Relaxed crystal structures

La2NiRhO6 (P21/c), relaxed in r2SCAN:
{"group": "P2_1/c", "cell": {"a": 5.56, "b": 5.618, "c": 9.541, "beta": 125.08}, "sites": [["La", "4e", 0.2381, 0.0452, 0.7486], ["Ni", "2a", 0, 0, 0], ["Rh", "2d", 0.5, 0, 0.5], ["O", "4e", 0.1602, 0.209, 0.454], ["O", "4e", 0.2551, 0.7123, 0.4589], ["O", "4e", 0.3322, 0.0143, 0.2516]]}
